Relaxed structures from a DFT study of the Σ19 (116)[1-10] symmetric tilt grain boundary in CsCl-type IrAl

They can include metastable forms and reference structures, such as a clean host or a free molecule. Learned potentials proposed many of the starting structures, and made any amorphous part.

One form of the boundary (50 Al and 50 Ir atoms), relaxed in r2SCAN:
100
Lattice="4.2336 0 0 0 13.0488 0 0 0 25.1466" pbc="T T T"
Al 1.058 3.262 0.005
Ir 1.058 9.787 0.005
Al 3.175 5.314 0.499
Ir 3.175 11.848 0.464
Ir 1.058 0.831 0.988
Al 1.058 7.385 0.999
Ir 3.175 2.915 1.441
Al 3.175 9.449 1.48
Ir 1.058 4.967 1.931
Al 1.058 11.472 1.983
Al 3.175 0.474 2.457
Ir 3.175 6.996 2.469
Al 1.058 2.564 2.922
Ir 1.058 9.087 2.882
Al 3.175 4.599 3.53
Ir 3.175 11.149 3.451
Ir 1.058 0.073 3.933
Al 1.058 6.598 3.916
Ir 3.175 2.176 4.259
Al 3.175 8.798 4.335
Ir 1.058 4.267 4.885
Al 1.058 10.807 5.226
Al 3.175 12.696 5.537
Ir 3.175 6.223 5.553
Ir 1.058 8.343 5.606
Al 1.058 1.901 5.652
Al 3.175 8.425 6.931
Ir 3.175 1.819 6.977
Al 1.058 6.171 7.046
Ir 1.058 12.748 7.03
Al 3.175 4.283 7.357
Ir 3.175 10.791 7.698
Al 1.058 2.274 8.248
Ir 1.058 8.7 8.324
Al 3.175 0.074 8.666
Ir 3.175 6.597 8.65
Ir 1.058 4.624 9.131
Al 1.058 11.123 9.053
Ir 3.175 2.563 9.701
Al 3.175 9.088 9.661
Ir 1.058 0.472 10.114
Al 1.058 6.999 10.126
Al 3.175 4.948 10.6
Ir 3.175 11.492 10.652
Al 1.058 2.924 11.103
Ir 1.058 9.439 11.141
Al 3.175 0.86 11.584
Ir 3.175 7.355 11.595
Ir 1.058 5.324 12.119
Al 1.058 11.838 12.084
Ir 3.175 3.262 12.578
Al 3.175 9.787 12.578
Ir 1.058 1.201 13.038
Al 1.058 7.735 13.072
Al 3.175 5.664 13.572
Ir 3.175 12.218 13.561
Ir 1.058 10.134 14.015
Al 1.058 3.6 14.053
Ir 3.175 8.081 14.504
Al 3.175 1.577 14.556
Ir 1.058 6.053 15.042
Al 1.058 12.574 15.03
Ir 3.175 3.961 15.455
Al 3.175 10.485 15.495
Ir 1.058 1.9 16.025
Al 1.058 8.45 16.103
Al 3.175 6.451 16.49
Ir 3.175 12.976 16.506
Ir 1.058 10.873 16.832
Al 1.058 4.251 16.908
Ir 3.175 8.782 17.458
Al 3.175 2.241 17.799
Al 1.058 0.353 18.11
Ir 1.058 6.826 18.126
Ir 3.175 4.706 18.179
Al 3.175 11.148 18.226
Al 1.058 4.624 19.504
Ir 1.058 11.23 19.55
Ir 3.175 0.301 19.603
Al 3.175 6.877 19.619
Al 1.058 8.766 19.93
Ir 1.058 2.257 20.271
Al 3.175 10.775 20.821
Ir 3.175 4.348 20.897
Ir 1.058 6.451 21.224
Al 1.058 12.975 21.24
Al 3.175 1.926 21.626
Ir 3.175 8.425 21.705
Al 1.058 3.961 22.234
Ir 1.058 10.486 22.274
Al 3.175 6.05 22.699
Ir 3.175 12.577 22.688
Ir 1.058 1.557 23.225
Al 1.058 8.101 23.173
Ir 3.175 3.61 23.715
Al 3.175 10.124 23.676
Ir 1.058 5.693 24.168
Al 1.058 12.189 24.158
Al 3.175 1.211 24.657
Ir 3.175 7.725 24.692

One form of the boundary (106 Al and 106 Ir atoms), relaxed in r2SCAN:
212
Lattice="8.4672 0 0 0 13.0488 0 0 0 26.7283" pbc="T T T"
Al 1.098 3.642 0.104
Al 5.332 3.651 0.093
Ir 1.09 10.145 0.067
Ir 5.34 10.158 0.059
Al 3.218 5.704 0.581
Al 7.453 5.702 0.584
Ir 3.21 12.207 0.585
Ir 7.45 12.211 0.58
Ir 1.095 1.219 1.097
Ir 5.333 1.229 1.095
Al 1.102 7.75 1.07
Al 5.33 7.756 1.052
Al 3.21 9.794 1.528
Al 7.448 9.8 1.534
Ir 3.213 3.289 1.576
Ir 7.453 3.289 1.575
Ir 5.339 5.348 2.038
Al 1.09 11.854 2.02
Al 5.333 11.853 2.014
Ir 1.1 5.333 2.09
Al 3.209 0.861 2.532
Ir 3.212 7.389 2.525
Al 7.457 0.879 2.557
Ir 7.447 7.384 2.55
Al 5.344 2.944 3.041
Ir 1.088 9.435 3.008
Ir 5.33 9.433 2.997
Al 1.093 2.944 3.063
Ir 3.21 11.511 3.446
Al 3.225 4.99 3.532
Ir 7.442 11.518 3.455
Al 7.466 4.982 3.554
Ir 1.099 0.528 3.982
Ir 5.333 0.527 3.957
Al 1.086 7.016 4.041
Al 5.331 7.013 4.029
Ir 3.203 2.546 4.476
Ir 7.472 2.583 4.519
Al 3.197 9.072 4.469
Al 7.44 9.059 4.493
Ir 5.364 4.642 4.917
Al 1.085 11.172 4.927
Al 5.317 11.172 4.914
Ir 1.094 4.647 5.069
Al 3.219 0.149 5.507
Al 7.455 0.171 5.537
Ir 3.196 6.678 5.489
Ir 7.445 6.653 5.521
Al 5.352 2.187 5.924
Ir 5.302 8.688 5.926
Ir 1.085 8.673 5.952
Al 1.093 2.294 6.075
Ir 3.194 10.789 6.249
Al 3.272 4.283 6.289
Ir 7.429 10.796 6.252
Al 7.64 4.28 6.741
Ir 1.126 12.914 6.897
Ir 5.326 12.869 6.877
Al 5.238 6.375 7.171
Ir 3.232 1.842 7.438
Al 1.159 6.23 7.359
Ir 7.434 1.809 7.465
Al 3.158 8.266 7.494
Al 7.408 8.306 7.464
Al 1.045 10.541 7.632
Al 5.296 10.518 7.633
Ir 5.341 3.93 7.657
Ir 7.351 5.987 8.616
Al 3.077 3.903 8.82
Al 1.028 1.82 8.908
Ir 3.155 10.388 8.932
Al 5.319 1.689 8.964
Ir 1.018 8.289 8.991
Ir 5.259 8.28 8.988
Ir 7.387 10.36 8.954
Al 3.122 12.868 9.193
Al 7.414 12.863 9.262
Ir 3.099 6.289 9.427
Ir 0.985 4.208 10.029
Ir 5.244 4.212 10.184
Al 1.029 10.817 10.202
Al 5.267 10.828 10.197
Ir 3.132 2.104 10.509
Ir 7.388 2.171 10.47
Al 7.371 8.436 10.478
Al 3.139 8.595 10.569
Al 0.962 6.586 10.864
Al 5.289 6.595 10.887
Ir 1.032 0.142 10.991
Ir 5.245 0.142 11.019
Al 7.371 4.682 11.336
Al 3.1 4.614 11.46
Ir 3.142 11.112 11.617
Ir 7.372 11.129 11.618
Al 1.004 2.552 11.935
Al 5.277 2.529 11.973
Ir 1.005 9.01 12.012
Ir 5.27 9.012 12.014
Al 7.377 0.503 12.404
Al 3.134 0.463 12.462
Ir 3.132 6.979 12.493
Ir 7.37 6.99 12.522
Ir 1 4.965 12.979
Ir 5.259 4.962 12.99
Al 1.016 11.483 12.985
Al 5.26 11.477 12.994
Ir 3.127 2.891 13.423
Ir 7.377 2.904 13.431
Al 3.135 9.398 13.457
Al 7.37 9.406 13.469
Ir 1.017 0.837 13.944
Ir 5.257 0.841 13.949
Al 1.014 7.347 13.949
Al 5.249 7.345 13.945
Al 3.138 5.293 14.416
Al 7.365 5.298 14.434
Ir 3.134 11.82 14.459
Ir 7.372 11.83 14.462
Al 1.019 3.248 14.898
Al 5.257 3.255 14.892
Ir 1.014 9.76 14.939
Ir 5.254 9.76 14.94
Al 3.134 1.196 15.378
Al 7.377 1.195 15.385
Ir 3.128 7.701 15.402
Ir 7.367 7.716 15.455
Ir 1.02 5.665 15.914
Ir 5.255 5.659 15.889
Al 1.01 12.169 15.922
Al 5.259 12.187 15.896
Ir 3.137 3.616 16.361
Ir 7.379 3.614 16.372
Al 3.123 10.105 16.405
Al 7.374 10.105 16.427
Ir 1.025 1.531 16.819
Ir 5.257 1.538 16.81
Al 1.001 8.067 16.918
Al 5.242 8.059 16.896
Ir 3.134 12.522 17.321
Ir 7.368 12.521 17.346
Al 3.137 6.036 17.393
Al 7.381 6.032 17.405
Al 5.27 3.977 17.834
Ir 5.264 10.503 17.84
Al 1.027 3.99 17.857
Ir 0.996 10.466 17.884
Al 3.15 1.877 18.279
Al 7.382 1.876 18.291
Ir 3.103 8.406 18.281
Ir 7.373 8.401 18.433
Ir 1.022 6.396 18.885
Ir 5.271 6.371 18.853
Al 1.012 12.878 18.901
Al 5.248 12.9 18.871
Ir 3.165 4.361 19.291
Ir 7.382 4.376 19.316
Al 3.115 10.861 19.288
Al 7.374 10.755 19.439
Ir 1.038 2.252 19.616
Ir 5.274 2.26 19.613
Al 5.195 8.766 19.653
Al 0.828 8.769 20.105
Ir 3.141 0.18 20.242
Ir 7.341 0.135 20.261
Al 3.229 6.674 20.535
Al 7.309 6.819 20.724
Al 1.059 4.743 20.828
Ir 1.033 11.239 20.829
Ir 5.235 11.207 20.802
Al 5.309 4.783 20.858
Al 3.171 2.53 20.998
Al 7.423 2.508 20.997
Ir 3.126 9.119 21.021
Ir 1.117 7.062 21.98
Al 5.39 9.146 22.184
Ir 1.08 2.688 22.318
Ir 5.313 2.661 22.296
Al 7.439 11.229 22.272
Al 3.148 11.36 22.329
Ir 3.208 4.769 22.352
Ir 7.449 4.76 22.355
Al 1.054 0.186 22.626
Al 5.345 0.181 22.558
Ir 5.368 6.76 22.791
Ir 7.483 8.84 23.393
Ir 3.223 8.837 23.548
Al 3.2 2.22 23.561
Al 7.438 2.232 23.566
Al 1.096 4.613 23.842
Ir 1.079 10.878 23.834
Al 5.329 4.454 23.934
Ir 5.335 10.945 23.873
Al 7.505 6.462 24.228
Al 3.179 6.453 24.251
Ir 3.223 12.906 24.383
Ir 7.435 12.906 24.355
Al 1.096 8.367 24.7
Al 5.367 8.435 24.824
Ir 1.095 1.92 24.982
Ir 5.326 1.937 24.981
Al 3.19 10.52 25.337
Al 7.463 10.496 25.299
Ir 3.197 4.037 25.378
Ir 7.462 4.039 25.376
Al 1.09 12.546 25.769
Al 5.334 12.586 25.827
Ir 1.098 6.059 25.886
Ir 5.335 6.069 25.857
Al 7.451 1.566 26.349
Ir 7.467 8.084 26.343
Al 3.207 1.571 26.358
Ir 3.208 8.087 26.355

One form of the boundary (50 Al and 50 Ir atoms), relaxed in r2SCAN:
100
Lattice="4.2336 0 0 0 13.0488 0 0 0 25.2412" pbc="T T T"
Ir 2.117 10.786 0.165
Al 2.117 4.246 0.326
Ir 0 12.843 0.719
Al 0 6.303 0.764
Al 2.117 8.358 1.203
Ir 2.117 1.863 1.31
Al 0 10.44 1.632
Ir 0 3.918 1.795
Ir 2.117 5.909 2.236
Al 2.117 12.519 2.22
Ir 0 7.959 2.659
Al 0 1.552 2.801
Ir 2.117 10.1 2.995
Al 2.117 3.57 3.467
Ir 0 12.162 3.624
Al 0 5.517 3.838
Al 2.117 7.484 4.124
Ir 2.117 1.126 4.189
Al 0 9.806 4.396
Ir 0 3.192 4.821
Al 2.117 11.845 5.354
Ir 2.117 5.15 5.584
Ir 0 7.295 5.602
Ir 2.117 9.372 5.636
Al 0 0.735 5.656
Al 0 9.522 6.935
Ir 2.117 0.785 7.06
Al 0 5.173 7.142
Al 2.117 7.323 7.085
Al 2.117 3.269 7.517
Ir 0 11.867 7.624
Ir 2.117 9.782 8.296
Al 0 1.318 8.376
Ir 0 7.649 8.569
Ir 2.117 5.593 8.875
Al 2.117 12.207 8.981
Ir 0 3.64 9.299
Al 0 10.157 9.604
Ir 2.117 1.579 9.886
Al 2.117 8.021 10.006
Al 0 5.959 10.394
Ir 0 12.572 10.475
Al 2.117 3.952 10.821
Ir 2.117 10.507 11.058
Al 0 1.949 11.319
Ir 0 8.406 11.472
Ir 2.117 6.359 11.895
Al 2.117 12.919 11.899
Ir 0 4.336 12.356
Al 0 10.847 12.473
Ir 2.117 2.263 12.786
Al 2.117 8.803 12.947
Ir 0 0.206 13.339
Al 0 6.745 13.384
Al 2.117 4.69 13.824
Ir 2.117 11.185 13.931
Al 0 2.608 14.252
Ir 0 9.131 14.416
Al 2.117 0.529 14.841
Ir 2.117 7.14 14.856
Ir 0 5.09 15.279
Al 0 11.497 15.421
Ir 2.117 2.948 15.616
Al 2.117 9.479 16.087
Ir 0 0.886 16.245
Al 0 7.532 16.459
Al 2.117 5.565 16.745
Ir 2.117 11.923 16.809
Al 0 3.243 17.016
Ir 0 9.857 17.442
Al 2.117 1.203 17.975
Ir 0 5.754 18.223
Ir 2.117 7.898 18.204
Ir 2.117 3.677 18.257
Al 0 12.314 18.276
Al 0 3.527 19.556
Al 2.117 5.726 19.706
Ir 2.117 12.264 19.68
Al 0 7.876 19.763
Al 2.117 9.78 20.138
Ir 0 1.182 20.245
Ir 2.117 3.267 20.916
Al 0 11.731 20.996
Ir 0 5.4 21.19
Ir 2.117 7.456 21.495
Al 2.117 0.842 21.602
Ir 0 9.409 21.92
Al 0 2.892 22.225
Ir 2.117 11.469 22.507
Al 2.117 5.028 22.627
Al 0 7.09 23.014
Ir 0 0.477 23.095
Al 2.117 9.097 23.442
Ir 2.117 2.541 23.679
Al 0 11.099 23.94
Ir 0 4.642 24.093
Al 2.117 0.13 24.52
Ir 2.117 6.69 24.515
Ir 0 8.712 24.977
Al 0 2.202 25.094

One form of the boundary (50 Al and 50 Ir atoms), relaxed in r2SCAN:
100
Lattice="4.2336 0 0 0 13.0488 0 0 0 25.4509" pbc="T T T"
Ir 0 0.025 0.453
Al 0 6.547 0.487
Ir 2.117 2.063 0.998
Al 2.117 8.61 0.989
Ir 0 4.148 1.437
Al 0 10.649 1.459
Al 2.117 12.689 1.933
Ir 2.117 6.179 1.953
Al 0 1.723 2.444
Ir 0 8.234 2.448
Al 2.117 3.794 2.917
Ir 2.117 10.331 2.862
Ir 0 12.358 3.396
Al 0 5.826 3.499
Ir 2.117 1.291 3.879
Al 2.117 7.846 3.888
Ir 0 3.42 4.356
Al 0 10.027 4.485
Ir 2.117 5.42 5.005
Al 2.117 11.965 5.051
Al 0 0.933 5.428
Ir 0 7.498 5.364
Al 2.117 3.01 5.599
Ir 2.117 9.56 5.639
Ir 2.117 0.772 6.84
Al 0 5.199 6.826
Al 2.117 7.23 6.847
Ir 0 11.598 7.041
Al 2.117 2.991 8.089
Ir 2.117 9.507 8.066
Al 0 0.946 8.254
Ir 0 7.458 8.323
Al 2.117 11.936 8.634
Ir 2.117 5.387 8.671
Al 0 9.955 9.224
Ir 0 3.386 9.336
Ir 2.117 1.264 9.8
Al 2.117 7.791 9.805
Al 0 5.785 10.189
Ir 0 12.317 10.25
Al 2.117 3.766 10.769
Ir 2.117 10.281 10.825
Al 0 1.688 11.233
Ir 0 8.186 11.248
Ir 2.117 6.139 11.746
Al 2.117 12.644 11.728
Al 0 10.607 12.217
Ir 0 4.11 12.252
Ir 2.117 2.023 12.68
Al 2.117 8.567 12.706
Al 0 6.502 13.213
Ir 0 13.024 13.179
Al 2.117 4.439 13.714
Ir 2.117 10.986 13.723
Al 0 2.4 14.184
Ir 0 8.901 14.163
Al 2.117 0.36 14.658
Ir 2.117 6.87 14.678
Ir 0 4.815 15.173
Al 0 11.325 15.169
Ir 2.117 2.718 15.588
Al 2.117 9.255 15.643
Ir 0 0.691 16.121
Al 0 7.223 16.224
Al 2.117 5.203 16.613
Ir 2.117 11.758 16.605
Ir 0 9.628 17.082
Al 0 3.022 17.21
Ir 2.117 7.629 17.731
Al 2.117 1.084 17.777
Ir 0 5.551 18.089
Al 0 12.116 18.153
Al 2.117 10.038 18.324
Ir 2.117 3.489 18.364
Al 2.117 5.819 19.573
Al 0 7.85 19.551
Ir 2.117 12.277 19.565
Ir 0 1.45 19.766
Ir 2.117 3.542 20.792
Al 2.117 10.058 20.815
Ir 0 5.591 21.048
Al 0 12.102 20.98
Al 2.117 1.113 21.36
Ir 2.117 7.662 21.396
Al 0 3.094 21.95
Ir 0 9.663 22.061
Al 2.117 5.258 22.53
Ir 2.117 11.785 22.526
Al 0 7.264 22.914
Ir 0 0.732 22.976
Al 2.117 9.283 23.495
Ir 2.117 2.768 23.551
Ir 0 4.863 23.974
Al 0 11.36 23.959
Al 2.117 0.405 24.454
Ir 2.117 6.91 24.471
Al 0 2.442 24.943
Ir 0 8.939 24.977
Al 2.117 4.482 25.431
Ir 2.117 11.026 25.405

The cleaved cell (50 Al and 50 Ir atoms), relaxed in r2SCAN:
100
Lattice="4.2336 0 0 0 13.0488 0 0 0 38.1466" pbc="T T F"
Al 3.176 12.467 6.681
Ir 3.176 1.789 7.573
Al 3.176 8.527 7.576
Ir 1.059 12.817 7.911
Al 1.059 6.342 8.06
Al 3.176 4.141 8.371
Ir 3.176 10.755 8.452
Al 1.059 2.2 8.713
Ir 1.059 8.664 8.887
Ir 3.176 6.596 9.305
Al 3.176 0.145 9.403
Ir 1.059 4.599 9.842
Al 1.059 11.139 9.755
Ir 3.176 2.573 10.39
Al 3.176 9.082 10.36
Al 1.059 7.021 10.841
Ir 1.059 0.516 10.857
Al 3.176 4.959 11.326
Ir 3.176 11.495 11.359
Al 1.059 2.907 11.804
Ir 1.059 9.438 11.801
Al 3.176 0.856 12.311
Ir 3.176 7.366 12.28
Ir 1.059 5.328 12.806
Al 1.059 11.859 12.784
Ir 3.176 3.267 13.276
Al 3.176 9.801 13.276
Ir 1.059 1.214 13.765
Al 1.059 7.745 13.773
Al 3.176 5.674 14.275
Ir 3.176 12.222 14.275
Ir 1.059 10.141 14.702
Al 1.059 3.606 14.76
Ir 3.176 8.091 15.194
Al 3.176 1.583 15.277
Ir 1.059 6.063 15.731
Al 1.059 12.585 15.745
Ir 3.176 3.974 16.151
Al 3.176 10.488 16.199
Ir 1.059 1.912 16.738
Al 1.059 8.455 16.804
Al 3.176 6.461 17.186
Ir 3.176 12.982 17.225
Ir 1.059 10.874 17.533
Al 1.059 4.266 17.606
Ir 3.176 8.786 18.158
Al 3.176 2.247 18.523
Al 1.059 0.357 18.817
Ir 1.059 6.828 18.825
Ir 3.176 4.716 18.876
Al 3.176 11.144 18.931
Al 1.059 4.623 20.197
Ir 3.176 0.29 20.31
Al 3.176 6.887 20.317
Ir 1.059 11.226 20.252
Al 1.059 8.766 20.648
Ir 1.059 2.251 20.942
Al 3.176 10.772 21.527
Ir 3.176 4.343 21.584
Ir 1.059 6.441 21.921
Al 1.059 12.972 21.939
Al 3.176 1.925 22.319
Ir 3.176 8.422 22.409
Al 1.059 3.951 22.922
Ir 1.059 10.49 22.979
Al 3.176 6.044 23.391
Ir 3.176 12.58 23.383
Ir 1.059 1.561 23.9
Al 1.059 8.103 23.868
Ir 3.176 3.602 24.403
Al 3.176 10.133 24.385
Ir 1.059 5.682 24.848
Al 1.059 12.196 24.86
Al 3.176 1.207 25.361
Ir 3.176 7.726 25.367
Al 1.059 3.252 25.847
Ir 1.059 9.789 25.853
Al 3.176 5.308 26.336
Ir 3.176 11.865 26.311
Ir 1.059 0.848 26.806
Al 1.059 7.372 26.815
Ir 3.176 2.899 27.291
Al 3.176 9.447 27.332
Ir 1.059 4.963 27.738
Al 1.059 11.496 27.81
Ir 3.176 7.022 28.227
Al 3.176 0.481 28.431
Ir 1.059 9.072 28.705
Al 1.059 2.54 28.781
Ir 3.176 11.097 29.239
Al 3.176 4.554 29.339
Ir 1.059 0.084 29.744
Al 1.059 6.652 29.726
Ir 3.176 2.208 30.236
Al 3.176 8.806 30.31
Ir 1.059 4.273 30.61
Al 1.059 10.785 30.683
Ir 3.176 6.374 30.999
Al 1.059 1.877 31.449
Ir 1.059 8.375 31.465

The cleaved cell (50 Al and 50 Ir atoms), relaxed in r2SCAN:
100
Lattice="4.2336 0 0 0 13.0488 0 0 0 38.1466" pbc="T T F"
Ir 3.176 1.782 7.138
Al 3.176 8.561 7.063
Al 1.059 6.338 7.561
Ir 1.059 12.844 7.608
Al 3.176 4.119 7.872
Ir 3.176 10.768 8.017
Al 1.059 2.221 8.265
Ir 1.059 8.659 8.373
Ir 3.176 6.591 8.798
Al 3.176 0.104 8.898
Ir 1.059 4.588 9.344
Al 1.059 11.096 9.31
Al 3.176 9.103 9.846
Ir 3.176 2.561 9.912
Al 1.059 7.028 10.333
Ir 1.059 0.513 10.4
Al 3.176 4.957 10.821
Ir 3.176 11.503 10.908
Al 1.059 2.901 11.316
Ir 1.059 9.427 11.314
Al 3.176 0.85 11.826
Ir 3.176 7.364 11.777
Ir 1.059 5.326 12.302
Al 1.059 11.849 12.311
Ir 3.176 3.266 12.779
Al 3.176 9.791 12.788
Ir 1.059 1.207 13.275
Al 1.059 7.736 13.277
Al 3.176 5.672 13.772
Ir 3.176 12.213 13.801
Ir 1.059 10.129 14.221
Al 1.059 3.601 14.262
Ir 3.176 8.082 14.7
Al 3.176 1.577 14.783
Ir 1.059 6.055 15.231
Al 1.059 12.576 15.262
Ir 3.176 3.971 15.65
Al 3.176 10.477 15.716
Ir 1.059 1.904 16.236
Al 1.059 8.447 16.312
Al 3.176 6.454 16.69
Ir 3.176 12.972 16.735
Al 1.059 4.258 17.108
Ir 1.059 10.864 17.052
Ir 3.176 8.776 17.674
Al 3.176 2.243 18.013
Al 1.059 0.364 18.332
Ir 1.059 6.816 18.319
Ir 3.176 4.708 18.38
Al 3.176 11.139 18.447
Al 1.059 4.615 19.699
Ir 3.176 0.291 19.828
Al 3.176 6.889 19.815
Ir 1.059 11.233 19.766
Al 1.059 8.768 20.134
Ir 1.059 2.252 20.472
Al 3.176 10.782 21.038
Ir 3.176 4.34 21.095
Ir 1.059 6.447 21.412
Al 1.059 12.979 21.456
Al 3.176 1.923 21.835
Ir 3.176 8.428 21.911
Al 1.059 3.953 22.431
Ir 1.059 10.495 22.496
Al 3.176 6.051 22.885
Ir 3.176 12.579 22.916
Ir 1.059 1.557 23.446
Al 1.059 8.101 23.363
Ir 3.176 3.604 23.926
Al 3.176 10.125 23.885
Ir 1.059 5.689 24.346
Al 1.059 12.196 24.375
Al 3.176 1.212 24.87
Ir 3.176 7.731 24.872
Al 1.059 3.266 25.359
Ir 1.059 9.791 25.367
Al 3.176 5.325 25.836
Ir 3.176 11.85 25.845
Al 1.059 7.374 26.32
Ir 1.059 0.839 26.37
Ir 3.176 2.903 26.833
Al 3.176 9.425 26.83
Ir 1.059 4.979 27.239
Al 1.059 11.481 27.325
Ir 3.176 7.038 27.746
Al 3.176 0.503 27.814
Ir 1.059 9.085 28.234
Al 1.059 2.578 28.3
Al 3.176 4.572 28.836
Ir 3.176 11.112 28.803
Al 1.059 6.629 29.249
Ir 1.059 0.067 29.348
Ir 3.176 2.134 29.774
Al 3.176 8.745 29.882
Ir 1.059 4.244 30.129
Al 1.059 10.644 30.275
Ir 3.176 6.32 30.538
Al 3.176 12.862 30.586
Ir 1.059 8.306 31.008
Al 1.059 2.037 31.083
